Relaxed point defects in Mg2CuInS4 (Pmn21)

Each is one defect in a periodic cell, named by the atoms that it adds and removes. Nearby atoms may have rearranged, and its site needn't be the most stable one. Unless it was free, the lattice is the bulk crystal's, which may come from another functional.

One S vacancy (Cu8In8Mg16S31, charge +2), loosely relaxed in r2SCAN:
63
Lattice="7.9411 6.8465 -6.4684 7.9411 -6.8465 -6.4684 -7.9411 6.8465 -6.4684" pbc="T T T"
S 7.903 5.657 -17.086
Mg 5.916 4.475 -16.203
Mg 9.908 4.575 -16.127
Cu 4.043 8.032 -16.141
Mg 2.051 2.256 -14.042
S 4.113 1.128 -13.816
S 11.924 1.148 -13.845
S 1.885 4.631 -13.754
S 6.065 4.586 -13.761
S 3.998 8.022 -13.835
S 7.981 1.049 -13.726
S 9.833 4.58 -13.697
S 1.912 11.429 -13.696
In 3.986 5.695 -12.991
Mg 6.045 2.283 -12.929
Mg 9.947 2.256 -12.938
Cu 7.945 5.672 -12.899
Mg 1.994 9.106 -12.938
Cu 0.023 12.52 -12.927
S 7.893 -1.135 -10.632
S 7.939 5.624 -10.605
S -0.003 5.704 -10.62
S 10.053 2.249 -10.484
S 5.912 2.272 -10.487
S -2.088 2.355 -10.548
S 4.041 5.786 -10.502
S -2.155 9.063 -10.549
S 2.032 9.115 -10.484
S 3.93 -1.069 -10.441
S 11.948 -1.03 -10.414
Mg 5.943 -2.233 -9.675
Mg 9.889 -2.133 -9.747
In 7.991 1.141 -9.691
Mg -1.978 4.648 -9.654
Mg 5.964 4.562 -9.667
Mg 9.939 4.56 -9.678
Cu -3.995 7.957 -9.654
In -0.076 8.037 -9.736
Cu 3.889 7.959 -9.681
Cu 4.49 0.871 -9.494
In -0.616 0.828 -9.442
Mg 2 5.266 -9.433
S 3.937 1.157 -7.346
S 7.961 -5.821 -7.229
S 6.045 -2.24 -7.235
S 7.956 1.062 -7.219
S -1.874 4.574 -7.226
S 1.94 4.573 -7.154
S 6.062 4.583 -7.236
S -0.031 1.056 -7.113
Mg 5.991 -4.574 -6.55
Cu 7.924 -1.13 -6.467
Mg 5.96 2.251 -6.521
In -3.955 5.686 -6.453
Cu 0.005 5.717 -6.467
In 3.962 -1.161 -6.437
Mg -2.027 2.3 -6.382
Mg 1.997 2.255 -6.386
In 4.034 5.729 -6.409
S 3.958 -1.064 -3.964
S -2.153 2.284 -3.96
S 1.993 2.272 -3.861
In -0.16 1.044 -3.247

One S vacancy (Cu8In8Mg16S31, charge -2), loosely relaxed in r2SCAN:
63
Lattice="7.9411 6.8465 -6.4684 7.9411 -6.8465 -6.4684 -7.9411 6.8465 -6.4684" pbc="T T T"
S 7.94 5.833 -17.102
Mg 6.013 4.641 -16.272
Mg 9.867 4.64 -16.274
Cu 4.095 8.077 -16.142
S 3.987 1.131 -13.795
S 11.895 1.132 -13.796
S 6.019 4.555 -13.778
S 9.863 4.554 -13.78
S 4.11 8.035 -13.811
S 1.911 4.606 -13.682
S 1.909 11.436 -13.651
S 7.941 1.06 -13.645
Mg 1.87 2.175 -13.036
Mg 5.939 2.254 -12.904
Mg 9.944 2.254 -12.904
Cu 0 5.721 -12.901
In 3.983 5.728 -12.917
Mg 2.051 9.095 -12.936
Cu 7.942 5.064 -12.721
S 7.941 -1.177 -10.579
S -1.997 2.26 -10.588
S 1.995 2.26 -10.587
S 0 5.689 -10.582
S 7.941 5.496 -10.532
S -2.021 9.12 -10.48
S 2.022 9.119 -10.482
S 3.954 -0.987 -10.421
S 11.928 -0.986 -10.423
S 5.839 2.245 -10.446
S 10.041 2.246 -10.446
S 3.963 5.785 -10.43
Mg -1.984 4.509 -9.754
Mg 1.983 4.508 -9.752
Mg 5.907 -2.229 -9.66
Mg 9.976 -2.227 -9.66
In 7.941 1.144 -9.701
Cu 3.844 1.23 -9.673
In 0.001 7.977 -9.677
Mg 5.93 4.567 -9.63
Mg 9.952 4.568 -9.629
Cu -3.855 7.966 -9.61
Cu 3.858 7.966 -9.611
In -0.002 1.208 -9.143
S 3.831 1.189 -7.343
S -1.871 4.538 -7.278
S 1.871 4.538 -7.276
S 6.03 -2.241 -7.214
S 7.941 1.087 -7.209
S 6.031 4.588 -7.183
Mg 6.071 -4.671 -6.568
Mg 5.889 2.247 -6.467
Cu 7.939 5.936 -6.52
In 3.957 -1.119 -6.448
Mg -1.747 2.227 -6.352
In -3.918 5.673 -6.427
Cu 0 5.67 -6.442
In 3.918 5.674 -6.427
Mg 1.749 2.228 -6.348
In 0.002 1.275 -4.123
S 3.977 -1.062 -3.961
S -2.403 2.408 -3.984
S 2.406 2.41 -3.981
S 0 1.109 -1.214

One S vacancy (Cu8In8Mg16S31, charge -1, atomic moments summing to 0.4 μB), relaxed in r2SCAN:
63
Lattice="7.9411 6.8465 -6.4684 7.9411 -6.8465 -6.4684 -7.9411 6.8465 -6.4684" pbc="T T T"
S 7.942 5.744 -17.066
Mg 5.992 4.616 -16.242
Mg 9.892 4.616 -16.243
Cu 4.02 8.032 -16.151
S 3.951 1.181 -13.837
S 11.931 1.182 -13.84
S 6.022 4.584 -13.752
S 9.86 4.585 -13.753
S 4.1 8.053 -13.819
S 7.941 1.068 -13.693
S 1.908 4.588 -13.73
S 1.896 11.434 -13.707
Mg 2.037 9.104 -12.961
Mg 1.955 2.254 -12.885
Mg 5.941 2.255 -12.945
Mg 9.942 2.255 -12.946
In 3.961 5.745 -12.935
Cu -0.001 12.59 -12.897
Cu 7.941 5.236 -12.773
S 7.941 -1.177 -10.606
S 0.001 5.697 -10.62
S 7.941 5.667 -10.568
S 3.975 -1.041 -10.455
S 11.908 -1.041 -10.455
S -2.035 2.267 -10.477
S 2.031 2.264 -10.474
S 5.863 2.258 -10.486
S 10.018 2.258 -10.487
S 3.967 5.796 -10.452
S -2.077 9.115 -10.499
S 2.077 9.114 -10.501
Mg 5.937 -2.276 -9.723
Mg 9.945 -2.275 -9.723
In 7.941 1.129 -9.712
Cu 3.92 1.186 -9.681
Mg -1.981 4.553 -9.728
Mg 1.981 4.552 -9.726
Mg 5.936 4.576 -9.686
Mg 9.946 4.576 -9.686
Cu -3.966 8.011 -9.675
In 0 7.993 -9.721
Cu 3.966 8.012 -9.678
In -0.004 1.126 -9.145
S 3.841 1.207 -7.35
S 7.941 -5.774 -7.293
S 6.033 -2.258 -7.262
S -1.883 4.577 -7.265
S 1.883 4.575 -7.262
S 7.941 1.077 -7.222
S 6.045 4.587 -7.239
In 3.98 -1.103 -6.468
Cu 7.941 -1.143 -6.473
Mg -1.687 2.223 -6.529
Mg 1.688 2.223 -6.524
Mg 5.904 2.258 -6.492
In -3.95 5.709 -6.478
Cu 0 5.697 -6.456
In 3.95 5.71 -6.478
Mg 5.985 -4.592 -6.419
S -2.106 2.262 -4.068
S 2.107 2.262 -4.065
S 3.973 -1.05 -3.984
In 0 1.195 -3.312

One S vacancy (Cu8In8Mg16S31, charge -3, atomic moments summing to 0.6 μB), loosely relaxed in r2SCAN:
63
Lattice="7.9411 6.8465 -6.4684 7.9411 -6.8465 -6.4684 -7.9411 6.8465 -6.4684" pbc="T T T"
S 7.941 5.847 -17.119
Mg 6.032 4.633 -16.275
Mg 9.85 4.632 -16.276
Cu 4.099 8.079 -16.158
S 3.985 1.148 -13.771
S 11.898 1.149 -13.773
S 6.082 4.535 -13.811
S 9.798 4.533 -13.812
S 4.113 8.094 -13.835
S 1.826 4.585 -13.699
S 7.941 1.04 -13.646
S 1.9 11.441 -13.641
Mg 1.845 2.187 -13.05
Mg 5.957 2.27 -12.918
Mg 9.926 2.269 -12.918
In 3.973 5.706 -12.937
Cu 0 5.758 -12.881
Mg 2.066 9.1 -12.943
Cu 7.941 5.019 -12.677
S 7.941 -1.165 -10.584
S -1.984 2.26 -10.599
S 1.981 2.26 -10.598
S -0.001 5.695 -10.568
S 5.843 2.244 -10.458
S 10.037 2.245 -10.458
S 7.941 5.481 -10.506
S -2.026 9.113 -10.49
S 2.027 9.113 -10.492
S 3.953 -1 -10.418
S 11.929 -0.998 -10.419
S 3.957 5.781 -10.372
Mg 5.919 -2.234 -9.651
Mg 9.963 -2.232 -9.65
Cu 3.839 1.232 -9.689
In 7.94 1.15 -9.699
Mg -1.987 4.506 -9.744
Mg 1.985 4.505 -9.744
In 0.001 7.987 -9.673
Mg 5.915 4.562 -9.618
Mg 9.967 4.563 -9.617
Cu -3.858 7.968 -9.588
Cu 3.86 7.969 -9.591
In -0.002 1.208 -9.138
S 3.827 1.247 -7.366
S -1.858 4.541 -7.268
S 1.857 4.541 -7.268
S 6.116 -2.263 -7.232
S 7.941 1.112 -7.207
S 6.04 4.593 -7.173
Mg 6.096 -4.661 -6.582
In 3.968 -1.142 -6.47
Mg 5.875 2.253 -6.474
Cu 7.94 5.926 -6.526
Mg -1.764 2.231 -6.354
Mg 1.765 2.232 -6.351
In -3.917 5.674 -6.434
Cu -0.001 5.671 -6.434
In 3.917 5.675 -6.435
In 0.001 1.262 -4.141
S -2.4 2.404 -3.981
S 2.404 2.406 -3.979
S 3.983 -1.065 -3.904
S 0.001 1.077 -1.226

One Mg vacancy (Cu8In8Mg15S32, charge -2), loosely relaxed in r2SCAN:
63
Lattice="7.9411 6.8465 -6.4684 7.9411 -6.8465 -6.4684 -7.9411 6.8465 -6.4684" pbc="T T T"
S 7.928 5.668 -17.072
Mg 9.93 4.598 -16.198
Mg 5.952 4.595 -16.148
Cu 3.985 7.991 -16.143
S 3.901 1.223 -13.836
S 11.921 1.191 -13.819
S 3.981 8.015 -13.823
S 7.925 1.078 -13.67
S 1.884 4.543 -13.702
S 6.028 4.592 -13.702
S 9.839 4.59 -13.732
S 1.9 11.427 -13.703
Mg 5.865 2.245 -12.964
In 3.877 5.664 -12.969
Mg 9.92 2.275 -12.941
Cu 0.06 5.696 -12.949
Cu 7.933 5.704 -12.914
Mg 1.999 9.116 -12.94
S 7.961 -1.181 -10.599
S -0.007 5.682 -10.605
S 7.95 5.677 -10.596
S 3.986 -1.07 -10.456
S 11.898 -1.067 -10.453
S 5.874 2.244 -10.483
S -2.06 2.25 -10.492
S 2.094 2.26 -10.51
S 10.017 2.264 -10.486
S 3.97 5.801 -10.46
S -2.067 9.116 -10.485
S 2.065 9.105 -10.478
In 0.089 1.171 -9.759
Mg 1.999 4.521 -9.756
Mg 5.959 -2.279 -9.714
In 7.94 1.124 -9.704
Cu 3.919 1.162 -9.683
Mg -1.982 4.563 -9.696
Mg 5.946 4.581 -9.734
Mg 9.926 4.587 -9.679
In -0.01 7.968 -9.689
Cu 3.986 8.004 -9.677
Mg 9.934 -2.309 -9.624
Cu -3.969 7.992 -9.634
S 3.976 1.158 -7.354
S 6.051 -2.254 -7.256
S 1.895 4.605 -7.275
S 6.016 4.578 -7.27
S 7.997 -5.78 -7.188
S -0.011 1.052 -7.243
S 7.939 1.082 -7.217
S -1.919 4.585 -7.243
Mg 6.05 -4.607 -6.49
In 3.982 -1.146 -6.466
Mg -1.972 2.261 -6.463
Mg 1.963 2.268 -6.504
Mg 5.951 2.272 -6.469
Cu -0.011 5.699 -6.453
In 3.962 5.722 -6.472
Cu 7.914 5.738 -6.476
In -3.989 5.837 -6.499
S 2.066 2.251 -4.063
S 3.975 -1.068 -3.983
S -2.041 2.247 -4.013
In 0.036 1.125 -3.117

One Mg vacancy (Cu8In8Mg15S32, charge -1, atomic moments summing to 0.9 μB), relaxed in r2SCAN:
63
Lattice="7.9411 6.8465 -6.4684 7.9411 -6.8465 -6.4684 -7.9411 6.8465 -6.4684" pbc="T T T"
S 7.929 5.669 -17.078
Mg 9.925 4.593 -16.193
Mg 5.955 4.599 -16.146
Cu 3.987 7.989 -16.148
S 3.91 1.218 -13.854
S 11.931 1.193 -13.825
S 3.983 8.018 -13.827
S 7.922 1.074 -13.666
S 1.88 4.549 -13.699
S 6.024 4.595 -13.7
S 9.836 4.591 -13.728
S 1.9 11.419 -13.704
Mg 5.873 2.257 -12.958
In 3.882 5.679 -12.961
Mg 9.924 2.271 -12.943
Cu 0.057 5.696 -12.95
Cu 7.93 5.704 -12.917
Mg 2.005 9.107 -12.931
S 7.961 -1.188 -10.602
S -0.011 5.679 -10.601
S 7.95 5.676 -10.598
S 3.981 -1.071 -10.458
S 11.902 -1.068 -10.452
S 5.879 2.247 -10.482
S -2.058 2.25 -10.484
S 2.098 2.252 -10.516
S 10.018 2.256 -10.487
S 3.967 5.801 -10.459
S -2.072 9.113 -10.478
S 2.065 9.1 -10.47
Mg 2.001 4.52 -9.755
Mg 5.96 -2.281 -9.714
In 7.948 1.113 -9.711
In 0.084 1.166 -9.75
Cu 3.925 1.165 -9.694
Mg -1.987 4.562 -9.689
Mg 5.946 4.586 -9.736
Mg 9.921 4.577 -9.686
In -0.006 7.965 -9.68
Cu 3.987 8.006 -9.68
Mg 9.938 -2.304 -9.631
Cu -3.985 8.005 -9.638
S 3.971 1.164 -7.361
S 6.043 -2.253 -7.253
S 1.898 4.609 -7.277
S 6.026 4.583 -7.266
S 8.005 -5.778 -7.179
S -0.011 1.052 -7.241
S 7.944 1.076 -7.219
S -1.923 4.592 -7.235
Mg 6.046 -4.6 -6.476
In 3.97 -1.141 -6.464
Mg -1.974 2.261 -6.46
Mg 1.957 2.275 -6.513
Mg 5.952 2.27 -6.467
Cu -0.008 5.694 -6.46
In 3.96 5.733 -6.468
Cu 7.915 5.75 -6.503
In -3.993 5.826 -6.496
S 2.067 2.25 -4.069
S 3.968 -1.064 -3.978
S -2.038 2.244 -4.006
In 0.035 1.117 -3.123

One In vacancy (Cu8In7Mg16S32, charge -3), relaxed in r2SCAN:
63
Lattice="7.9411 6.8465 -6.4684 7.9411 -6.8465 -6.4684 -7.9411 6.8465 -6.4684" pbc="T T T"
S 7.942 5.747 -17.095
Mg 6.068 4.704 -16.199
Mg 9.817 4.704 -16.2
Cu 4.033 8.036 -16.17
S 3.941 1.168 -13.834
S 11.946 1.168 -13.834
S 3.942 8.012 -13.832
S 7.943 1.077 -13.677
S 1.892 4.568 -13.725
S 6.024 4.567 -13.709
S 9.86 4.567 -13.709
S 1.92 11.422 -13.741
Mg 5.927 2.261 -12.942
Mg 9.959 2.26 -12.943
Cu 0.001 5.698 -12.906
In 3.962 5.71 -12.935
Cu 7.945 5.71 -12.914
Mg 1.996 9.128 -12.902
Cu 0.002 12.522 -12.875
Mg 1.94 2.232 -12.81
S 7.943 -1.173 -10.582
S 7.943 5.618 -10.569
S 0.002 5.708 -10.587
S 5.879 2.237 -10.488
S 10.009 2.237 -10.488
S -2.088 2.279 -10.472
S 2.093 2.28 -10.473
S -2.078 9.149 -10.451
S 2.081 9.149 -10.451
S 3.984 -1.062 -10.438
S 11.902 -1.061 -10.437
S 3.964 5.821 -10.446
Mg 5.943 -2.287 -9.702
Mg 9.943 -2.287 -9.702
In 7.944 1.145 -9.697
Cu 3.912 1.188 -9.7
Mg -1.988 4.491 -9.745
Mg 1.993 4.491 -9.745
Mg 5.924 4.564 -9.717
Mg 9.963 4.563 -9.716
Cu -3.98 8.023 -9.678
In 0.001 8.01 -9.708
Cu 3.984 8.025 -9.678
S 4.003 1.165 -7.363
S 7.944 -5.799 -7.304
S 6.053 -2.28 -7.256
S -1.905 4.605 -7.257
S 1.91 4.606 -7.257
S 6.025 4.574 -7.273
S 7.944 1.079 -7.201
S 0.003 1.015 -7.15
Mg -1.902 2.215 -6.569
Mg 1.907 2.215 -6.569
In 3.983 -1.137 -6.467
Mg 5.951 2.28 -6.433
In -3.97 5.715 -6.448
Cu 0.002 5.698 -6.446
In 3.974 5.715 -6.446
Mg 6.007 -4.616 -6.341
S -2.084 2.275 -4.067
S 2.089 2.274 -4.066
S 3.981 -1.028 -3.978
In 0.002 1.132 -3.323

One In vacancy (Cu8In7Mg16S32, charge -2, atomic moments summing to 0.8 μB), relaxed in r2SCAN:
63
Lattice="7.9411 6.8465 -6.4684 7.9411 -6.8465 -6.4684 -7.9411 6.8465 -6.4684" pbc="T T T"
S 7.942 5.725 -17.113
Mg 6.058 4.688 -16.19
Mg 9.827 4.69 -16.19
Cu 4.027 8.046 -16.184
S 3.944 1.169 -13.834
S 11.942 1.168 -13.835
S 3.94 8.01 -13.83
S 7.944 1.072 -13.672
S 1.891 4.571 -13.723
S 6.031 4.573 -13.703
S 9.857 4.573 -13.703
S 1.924 11.426 -13.731
Mg 5.931 2.261 -12.951
Mg 9.956 2.26 -12.951
Cu 0.001 5.696 -12.906
In 3.96 5.704 -12.934
Cu 7.946 5.736 -12.905
Mg 1.991 9.126 -12.893
Cu 0.002 12.543 -12.885
Mg 1.947 2.24 -12.835
S 7.943 -1.177 -10.587
S 7.944 5.624 -10.569
S 0.003 5.705 -10.587
S 5.875 2.241 -10.484
S 10.012 2.241 -10.484
S -2.102 2.278 -10.479
S 2.108 2.279 -10.477
S 3.985 -1.067 -10.437
S 11.901 -1.068 -10.436
S 3.96 5.817 -10.448
S -2.076 9.145 -10.446
S 2.08 9.146 -10.446
Mg 5.949 -2.295 -9.702
Mg 9.938 -2.295 -9.701
In 7.944 1.123 -9.682
Cu 3.919 1.198 -9.715
Mg -1.982 4.509 -9.734
Mg 1.987 4.51 -9.733
Mg 5.92 4.576 -9.709
Mg 9.967 4.576 -9.709
Cu -3.978 8.021 -9.68
In 0.002 8.005 -9.7
Cu 3.983 8.022 -9.681
S 4.004 1.163 -7.361
S 7.943 -5.79 -7.304
S 6.054 -2.277 -7.256
S -1.905 4.599 -7.253
S 1.908 4.599 -7.252
S 6.02 4.579 -7.262
S 0.002 1.009 -7.188
S 7.944 1.075 -7.195
Mg -1.905 2.215 -6.565
Mg 1.908 2.214 -6.564
In 3.986 -1.143 -6.465
Mg 5.997 -4.608 -6.368
Mg 5.955 2.279 -6.425
In -3.958 5.72 -6.45
Cu 0.002 5.695 -6.448
In 3.963 5.72 -6.448
S -2.082 2.265 -4.069
S 2.088 2.265 -4.068
S 3.987 -1.03 -3.98
In 0.003 1.137 -3.323

One interstitial S atom (Cu8In8Mg16S33, charge -2), loosely relaxed in r2SCAN:
65
Lattice="7.9411 6.8465 -6.4684 7.9411 -6.8465 -6.4684 -7.9411 6.8465 -6.4684" pbc="T T T"
S 7.856 5.605 -17.151
Mg 5.916 4.471 -16.262
Mg 9.877 4.681 -16.166
Cu 3.971 7.907 -16.123
S 3.97 1.09 -13.958
S 1.826 4.626 -13.88
S 6.114 4.628 -13.88
S 3.971 7.979 -13.817
S 7.846 1.119 -13.673
S 11.911 1.303 -13.711
S 9.828 4.629 -13.712
S 1.881 11.41 -13.717
Mg 9.842 2.3 -12.922
Cu 0.03 5.662 -12.869
Cu 7.91 5.663 -12.869
Mg 2.036 9.111 -12.875
Mg 2.145 2.366 -12.801
Mg 5.795 2.367 -12.801
In 3.97 5.64 -12.825
S 3.97 3.512 -11.543
S 8.025 -1.242 -10.683
S 0.084 5.617 -10.563
S 7.856 5.616 -10.562
S -2.073 9.01 -10.592
S 3.971 -1.075 -10.493
S 11.911 -1.102 -10.539
S -2.135 2.243 -10.482
S 10.077 2.244 -10.483
S 2.004 9.23 -10.432
S 1.8 2.029 -10.305
S 6.141 2.029 -10.305
S 3.97 6.303 -10.289
Mg 2.251 4.507 -9.909
Mg 5.69 4.507 -9.909
Mg 9.966 -2.376 -9.793
Mg 6.005 -2.166 -9.697
Cu 3.971 1.124 -9.701
Mg -1.931 4.543 -9.699
Mg 9.872 4.543 -9.699
In 0.002 7.941 -9.69
In -0.222 0.972 -9.59
In 8.165 0.97 -9.589
Cu 3.97 8.393 -9.519
S 3.97 1.161 -7.377
S 1.931 4.607 -7.385
S 6.01 4.606 -7.386
S 8.035 -5.728 -7.206
S 6.053 -2.218 -7.244
S -1.882 4.563 -7.249
S -0.078 1.038 -7.118
S 8.018 1.039 -7.116
Mg 1.949 2.286 -6.588
Mg 5.991 2.287 -6.588
In 3.97 5.758 -6.571
Mg 6.039 -4.546 -6.453
In 3.97 -1.131 -6.46
In -3.971 5.709 -6.517
Cu 0.043 5.734 -6.534
Cu 7.897 5.734 -6.534
Mg -2.036 2.265 -6.406
S 2.072 2.164 -4.124
S 3.971 -1.16 -3.986
S -2.005 2.383 -3.964
Cu 3.97 1.072 -3.308
In -0.003 1.094 -3.223

One interstitial S atom (Cu8In8Mg16S33, charge -1, atomic moments summing to 0.8 μB), loosely relaxed in r2SCAN:
65
Lattice="7.9411 6.8465 -6.4684 7.9411 -6.8465 -6.4684 -7.9411 6.8465 -6.4684" pbc="T T T"
S 7.826 5.562 -17.133
Mg 5.892 4.43 -16.217
Mg 9.893 4.698 -16.181
Cu 3.97 7.907 -16.133
S 3.97 1.143 -13.922
S 11.911 1.242 -13.776
S 1.89 4.602 -13.799
S 6.051 4.602 -13.798
S 3.969 8.013 -13.838
S 7.862 1.111 -13.675
S 9.831 4.627 -13.728
S 1.889 11.432 -13.722
Mg 9.868 2.291 -12.947
Cu 0.034 5.642 -12.868
Cu 7.908 5.643 -12.868
In 3.97 5.693 -12.856
Mg 2.034 9.134 -12.885
Mg 2.105 2.336 -12.767
Mg 5.835 2.337 -12.768
S 3.97 3.392 -11.28
S 8.056 -1.284 -10.663
S 0.071 5.627 -10.563
S 7.87 5.627 -10.563
S -2.08 8.996 -10.6
S 11.912 -1.113 -10.503
S 3.97 -0.979 -10.491
S -2.154 2.253 -10.506
S 10.095 2.253 -10.506
S 3.969 6.26 -10.385
S 2.005 9.23 -10.444
S 1.67 2.033 -10.305
S 6.271 2.034 -10.305
Cu 3.971 1.444 -9.942
Mg 2.182 4.517 -9.86
Mg 5.758 4.518 -9.86
Mg 9.99 -2.417 -9.749
Mg 5.989 -2.147 -9.712
Mg -1.948 4.552 -9.709
Mg 9.89 4.553 -9.71
In -0.005 7.946 -9.689
In -0.325 0.907 -9.57
In 8.266 0.907 -9.57
Cu 3.972 8.364 -9.593
S 3.971 1.188 -7.475
S 1.927 4.6 -7.368
S 6.013 4.601 -7.368
S 6.05 -2.219 -7.259
S -1.889 4.586 -7.253
S 8.02 -5.736 -7.207
S -0.098 1.018 -7.114
S 8.038 1.018 -7.113
Mg 1.945 2.268 -6.602
Mg 5.996 2.269 -6.602
Mg 6.014 -4.555 -6.479
In 3.97 -1.1 -6.492
In -3.971 5.729 -6.522
Cu 0.041 5.733 -6.515
In 3.97 5.727 -6.531
Cu 7.899 5.732 -6.516
Mg -2.035 2.287 -6.418
S 2.078 2.149 -4.132
S 3.971 -1.135 -4.014
S -2.003 2.386 -3.976
Cu 3.97 1.079 -3.281
In 0.004 1.099 -3.222

One interstitial Mg atom (Cu8In8Mg17S32, charge +2), loosely relaxed in r2SCAN:
65
Lattice="7.9411 6.8465 -6.4684 7.9411 -6.8465 -6.4684 -7.9411 6.8465 -6.4684" pbc="T T T"
S 7.959 5.652 -17.063
Mg 5.957 4.568 -16.169
Mg 9.959 4.564 -16.168
S 4.184 1.053 -13.902
S 11.729 1.054 -13.903
S 3.994 8.023 -13.869
S 7.956 1.019 -13.713
S 1.89 4.523 -13.655
S 6.056 4.589 -13.719
S 9.857 4.585 -13.72
S 1.9 11.505 -13.704
Mg 2.266 2.117 -13.119
Mg 2.01 9.164 -12.983
Mg 6.036 2.281 -12.921
Mg 9.876 2.277 -12.918
In 4.003 5.731 -12.933
Cu 7.958 5.665 -12.881
Cu 0.014 12.65 -12.895
Mg 0.015 3.475 -11.912
S 7.957 -1.147 -10.589
S -1.913 2.345 -10.601
S 1.951 2.345 -10.61
S 0.016 5.651 -10.577
S 7.959 5.726 -10.569
S 5.884 2.306 -10.482
S 10.035 2.304 -10.48
S 3.992 5.793 -10.467
S -2.054 9.112 -10.534
S 2.093 9.107 -10.533
S 3.982 -1.025 -10.414
S 11.932 -1.026 -10.421
Mg 5.983 -2.235 -9.688
Mg 9.933 -2.23 -9.686
Cu 4.002 1.184 -9.711
In 7.958 1.16 -9.73
Cu 11.924 1.183 -9.714
Mg 5.98 4.623 -9.689
Mg 9.937 4.622 -9.687
Cu -3.914 7.992 -9.737
Cu 3.959 7.99 -9.737
In 0.017 8.059 -9.71
In 0.023 1.024 -9.596
Mg -2.032 4.634 -9.595
Mg 2.067 4.628 -9.599
S 3.974 1.178 -7.399
S 6.075 -2.331 -7.188
S 0.016 1.031 -7.156
S 7.955 1.123 -7.244
S -1.861 4.52 -7.191
S 1.885 4.518 -7.193
S 6.07 4.66 -7.236
S 7.956 -5.627 -7.126
Mg 5.704 -4.741 -6.631
In 3.966 -1.114 -6.461
Cu 7.927 -1 -6.489
Mg 5.96 2.319 -6.517
Mg -1.978 2.219 -6.403
Mg 2.008 2.219 -6.396
In -3.92 5.649 -6.42
In 3.945 5.645 -6.424
Cu 0.013 5.687 -6.434
S 3.983 -1.052 -3.995
S -2.072 2.278 -3.948
S 2.11 2.28 -3.941
In 0.017 1.173 -3.206

One interstitial In atom (Cu8In9Mg16S32, charge +3), loosely relaxed in r2SCAN:
65
Lattice="7.9411 6.8465 -6.4684 7.9411 -6.8465 -6.4684 -7.9411 6.8465 -6.4684" pbc="T T T"
S 7.93 5.654 -17.117
Mg 9.93 4.528 -16.238
Mg 5.961 4.62 -16.119
Cu 3.971 8.044 -16.135
S 3.973 1.14 -13.865
S 11.911 1.204 -13.851
S 9.833 4.578 -13.794
S 3.972 7.966 -13.834
S 7.955 1.03 -13.686
S 1.866 4.578 -13.663
S 6.079 4.578 -13.669
S 1.912 11.376 -13.728
Mg 1.994 2.232 -13.007
Mg 5.949 2.235 -13.002
Mg 9.908 2.286 -12.955
In 3.974 5.667 -12.987
Cu 7.99 5.715 -12.998
Mg 2.001 9.059 -12.939
Cu 0.139 12.583 -12.918
S -0.233 5.811 -10.701
S 8.172 5.81 -10.703
S 7.954 -1.192 -10.648
S 3.971 -1.071 -10.483
S -2.082 2.268 -10.513
S 2.029 2.312 -10.502
S 5.914 2.317 -10.498
S 10.024 2.269 -10.512
S 2.1 9.031 -10.492
S 11.911 -1.02 -10.387
S 3.973 5.648 -10.403
S -2.1 9.175 -10.438
Mg 1.688 4.739 -9.988
Mg 6.258 4.741 -9.963
Mg 5.954 -2.318 -9.77
In -0.068 1.097 -9.713
Cu 3.964 1.071 -9.736
In 8.009 1.099 -9.715
Mg -2.059 4.57 -9.693
Mg 10.001 4.571 -9.696
Cu 3.971 7.88 -9.679
In -0.03 8.053 -9.689
Mg 9.921 -2.225 -9.645
In 3.97 3.409 -8.714
S 2.03 4.515 -7.398
S 5.909 4.517 -7.39
S 6.053 -2.271 -7.327
S -0.009 1.057 -7.255
S 7.951 1.057 -7.256
S 3.97 1.166 -7.319
S -1.914 4.53 -7.257
S 7.927 -5.817 -7.22
Mg 5.975 -4.564 -6.487
In 3.973 -1.279 -6.479
Cu 7.893 -1.131 -6.527
Mg -1.999 2.214 -6.47
In -3.972 5.695 -6.507
Mg 1.903 2.2 -6.357
Mg 6.039 2.197 -6.359
Cu -0.143 5.738 -6.449
In 3.964 5.871 -6.341
S 3.971 -1.02 -4.029
S -2.1 2.185 -4.024
S 2.101 2.331 -3.967
In 0.031 1.207 -3.224
Cu 3.971 1.15 -3.236

One interstitial In atom (Cu8In9Mg16S32, charge +1), loosely relaxed in r2SCAN:
65
Lattice="7.9411 6.8465 -6.4684 7.9411 -6.8465 -6.4684 -7.9411 6.8465 -6.4684" pbc="T T T"
S 7.944 5.66 -17.059
Mg 5.936 4.608 -16.153
Mg 9.953 4.608 -16.154
Cu 3.893 7.974 -16.078
S 4.093 1.098 -13.868
S 11.785 1.095 -13.869
S 3.96 8.019 -13.787
S 1.974 4.572 -13.729
S 6.058 4.577 -13.708
S 9.828 4.578 -13.709
S 1.914 11.453 -13.689
S 7.94 1.062 -13.622
Mg 2.139 2.113 -13.011
Mg 5.982 2.28 -12.884
Mg 9.898 2.28 -12.886
In 4.02 5.724 -12.909
Cu 7.943 5.674 -12.902
Mg 1.995 9.147 -12.904
Cu 0 12.535 -12.904
In -0.004 3.518 -11.858
S 7.945 -1.167 -10.579
S 7.946 5.639 -10.602
S 0.004 5.797 -10.504
S -2.085 9.148 -10.464
S 2.089 9.148 -10.465
S 3.993 -1.048 -10.429
S 11.896 -1.049 -10.43
S -2.171 2.194 -10.432
S 2.177 2.191 -10.431
S 5.875 2.273 -10.448
S 10.012 2.275 -10.45
S 3.985 5.783 -10.435
Mg 5.96 -2.277 -9.721
Mg 9.929 -2.278 -9.72
In 7.945 1.141 -9.71
Mg 5.964 4.587 -9.667
Mg 9.927 4.587 -9.666
Cu -3.95 7.988 -9.708
Cu 3.956 7.99 -9.71
In 0.004 1.076 -9.64
Cu 4.055 1.126 -9.605
Mg -2.04 4.595 -9.612
Mg 2.049 4.59 -9.618
In 0.003 8.132 -9.614
S 5.973 -2.276 -7.26
S 3.984 1.173 -7.316
S 7.941 -5.833 -7.248
S 0.002 1.033 -7.177
S 7.943 1.162 -7.227
S -1.869 4.544 -7.197
S 1.87 4.542 -7.202
S 6.028 4.606 -7.221
Mg 5.799 -4.738 -6.549
Cu 7.95 -0.953 -6.509
In 3.926 -1.123 -6.441
Mg -1.981 2.232 -6.43
Mg 1.984 2.233 -6.428
Mg 5.95 2.3 -6.435
In -3.937 5.671 -6.43
Cu 0.002 5.702 -6.426
In 3.936 5.668 -6.431
S 3.964 -1.063 -3.966
S -2.073 2.24 -3.984
S 2.079 2.24 -3.983
In 0.002 1.091 -3.263
